Relaxed structures: CaP2N4

In CaP2N4, a fraction x of the P atoms was replaced by As. Every composition used one cell of 14 atoms with 4 of these sites, and the atoms and the lattice relaxed.

CaP2N4 (Cc), relaxed in BEEF-vdW (VASP):
{"group": "Cc", "cell": {"a": 6.976, "b": 11.601, "c": 5.36, "beta": 129.82}, "sites": [["Ca", "4a", 0.0016, 0.131, 0.0046], ["N", "4a", 0.1052, 0.345, 0.935], ["N", "4a", 0.2327, 0.4365, 0.5946], ["N", "4a", 0.3183, 0.0081, 0.4724], ["N", "4a", 0.4689, 0.2627, 0.9064], ["P", "4a", 0.19, 0.3148, 0.7118], ["P", "4a", 0.4927, 0.0201, 0.3659]]}

Ca2AsP3N8 (P1), relaxed in PBEsol (our DFT code):
14
Lattice="3.5945 -5.7176 0.0306 3.5558 5.6939 -0.0973 -3.5435 -0.0331 4.1841" pbc="T T T"
Ca 3.652 -4.228 0.022
N 4.862 -0.094 0.068
N 2.516 -1.949 0.211
N 3.42 2.868 0.426
As 3.14 -0.256 0.536
P 1.191 -2.175 1.213
N 0.528 -0.715 1.637
Ca 1.912 4.188 1.935
N 2.974 0.152 2.265
N 0.762 1.793 2.33
N 1.713 -2.927 2.55
P 1.377 0.251 2.636
P -0.611 2.096 3.239
N -1.362 0.664 3.597

Ca2AsP3N8 (P1), relaxed in BEEF-vdW (VASP):
14
Lattice="3.6413 -5.8191 0.0203 3.6152 5.8028 -0.1232 -3.6172 -0.0433 4.2101" pbc="T T T"
N 4.904 -0.095 0.058
N 2.527 -1.954 0.192
N 3.51 2.918 0.399
As 3.16 -0.241 0.534
P 1.218 -2.213 1.212
N 0.539 -0.767 1.657
Ca 1.955 4.247 1.883
N 2.966 0.154 2.284
N 0.742 1.772 2.331
N 1.77 -2.974 2.536
P 1.363 0.229 2.647
P -0.617 2.123 3.246
N -1.403 0.711 3.621
Ca 0.093 -4.296 4.187

CaAsPN4 (Cc), relaxed in PBEsol (our DFT code):
{"group": "Cc", "cell": {"a": 7.149, "b": 11.829, "c": 5.361, "beta": 129.14}, "sites": [["As", "4a", 0.1946, 0.316, 0.7161], ["Ca", "4a", 0.4921, 0.3802, 0.4944], ["N", "4a", 0.0048, 0.214, 0.4192], ["N", "4a", 0.0842, 0.3419, 0.9382], ["N", "4a", 0.2303, 0.4483, 0.585], ["N", "4a", 0.3177, 0.0033, 0.4729], ["P", "4a", 0.4856, 0.0238, 0.3649]]}

CaAsPN4 (Cc), relaxed in BEEF-vdW (VASP):
{"group": "Cc", "cell": {"a": 7.251, "b": 12.093, "c": 5.408, "beta": 129.46}, "sites": [["As", "4a", 0.1918, 0.3169, 0.7146], ["Ca", "4a", 0.4936, 0.3802, 0.499], ["N", "4a", 0.0046, 0.2124, 0.4247], ["N", "4a", 0.0832, 0.3457, 0.9371], ["N", "4a", 0.2279, 0.4472, 0.5814], ["N", "4a", 0.3214, 0.0035, 0.4711], ["P", "4a", 0.4869, 0.0223, 0.3627]]}

Ca2As3PN8 (P1), relaxed in PBEsol (our DFT code):
14
Lattice="3.7422 -5.8646 -0.0386 3.787 5.8932 0.0781 -3.6671 0.027 4.1626" pbc="T T T"
N 2.8 -1.878 0.241
N 4.937 -0.128 0.248
P 3.334 -0.308 0.593
N 3.487 3.17 0.572
As 1.246 -2.157 1.154
N 0.466 -0.575 1.55
Ca 2.095 4.448 2.11
N 3.221 0.06 2.224
N 0.963 2.048 2.316
N 1.626 -3.103 2.592
As 1.498 0.32 2.671
As -0.558 2.242 3.309
N -1.251 0.633 3.759
Ca 0.277 -4.414 4.048

Ca2As3PN8 (P1), relaxed in BEEF-vdW (VASP):
14
Lattice="3.8194 -6.0156 -0.0578 3.8443 6.0321 0.0812 -3.7419 0.0417 4.1954" pbc="T T T"
N 2.85 -1.869 0.241
N 4.989 -0.135 0.268
N 3.561 3.275 0.544
P 3.378 -0.296 0.604
As 1.283 -2.196 1.155
N 0.469 -0.609 1.57
Ca 2.131 4.529 2.102
N 3.248 0.065 2.242
N 0.968 2.069 2.321
N 1.667 -3.204 2.581
As 1.5 0.317 2.698
As -0.566 2.297 3.33
N -1.27 0.678 3.805
Ca 0.303 -4.545 4.037

CaAs2N4 (Cc), relaxed in PBEsol (our DFT code):
{"group": "Cc", "cell": {"a": 7.833, "b": 11.67, "c": 5.707, "beta": 132.81}, "sites": [["As", "4a", 0.1956, 0.3103, 0.7188], ["As", "4a", 0.4935, 0.0277, 0.3581], ["Ca", "4a", 0.4801, 0.3733, 0.5302], ["N", "4a", 0.1197, 0.3256, 0.9573], ["N", "4a", 0.2555, 0.4486, 0.6421], ["N", "4a", 0.311, 0.0101, 0.4405], ["N", "4a", 0.4541, 0.2489, 0.8437]]}

CaAs2N4 (Cc), relaxed in BEEF-vdW (VASP):
{"group": "Cc", "cell": {"a": 8.008, "b": 11.937, "c": 5.802, "beta": 133.43}, "sites": [["As", "4a", 0.1934, 0.3108, 0.7181], ["As", "4a", 0.495, 0.0267, 0.3564], ["Ca", "4a", 0.4819, 0.3722, 0.5389], ["N", "4a", 0.123, 0.3279, 0.9604], ["N", "4a", 0.2551, 0.4468, 0.6416], ["N", "4a", 0.3125, 0.0101, 0.4356], ["N", "4a", 0.4485, 0.2473, 0.8397]]}
